W6PtGa (Pm-3)

W6PtGa was derived from Mo6PtGa (Pm-3; itself a constructed crystal) by replacing Mo by W.

Method
We optimised the atoms and lattice with plane-wave r2SCAN in our DFT code, keeping the symmetry. For comparison we relaxed it with the hybrid HSE06 (our DFT code) and PBEsol (our DFT code).

Computing times, on virtual CPUs of a shared AMD EPYC server
Method | k-points | One run
r2SCAN (our DFT code) | 7×7×7 | 27 s on 1 CPU
PBEsol (our DFT code) | 7×7×7 | 13 s on 1 CPU
r2SCAN+SOC (our DFT code) | 7×7×7 | 55 s on 1 CPU
OFR2 (VASP) | 7×7×7 | not given
HSE06 (our DFT code) | 6×6×6 | 37 s on 4 CPUs
HISS+SOC (our DFT code) | 6×6×6 | 1.9 min on 16 CPUs
One run is the wall time to compute the 8-atom cell from scratch, at fixed geometry with those k-points, plus any analysis of its bands, orbitals and charges, which differs between methods.

The resistivity is only the part that phonons cause in a perfect, ordered crystal, by the Boltzmann equation with harmonic phonons and no thermal expansion. In tests, half of 74 compounds measured 1.1 to 2 times r2SCAN's value, or 1.2 to 2.1 times PBEsol's, in part from their defects. A quarter measured more, carbides often several times as much, and a few about a third less than was computed. Spin-orbit coupling is left out, and can matter with Pt or W: in tests with Ta, W, Re, Ir and Pt, leaving it out put the resistivity 4 to 36% low. HSE06 tends to make a metal's bands too wide and its moments too large, so a GGA is often nearer to measurement.

Structure
data_W6PtGa
_symmetry_space_group_name_H-M 'Pm-3'
_symmetry_Int_Tables_number 200
_cell_length_a 4.988
_cell_length_b 4.988
_cell_length_c 4.988
_cell_angle_alpha 90
_cell_angle_beta 90
_cell_angle_gamma 90
loop_
_atom_site_label
_atom_site_fract_x
_atom_site_fract_y
_atom_site_fract_z
Ga1 0.5 0.5 0.5
W1 0 0.5 0.2533
Pt1 0 0 0

Properties
Property | r2SCAN | HSE06 | PBEsol
Formation energy (eV/atom) | 0.012 | 0.019 | −0.017
Volume per atom (Å³) | 15.51 | 15.41 | 15.33
Resistivity from phonons at 300 K (mean over directions), in μΩ cm | 42.1 | n/a | 39.4
Bulk modulus (GPa) | n/a | n/a | 300

It has no band gap in r2SCAN, and the states at the Fermi level are mainly W d. It has none in HSE06 or HISS+SOC either.

Stability
At 0 K, r2SCAN finds no imaginary vibration in a supercell of 64 atoms.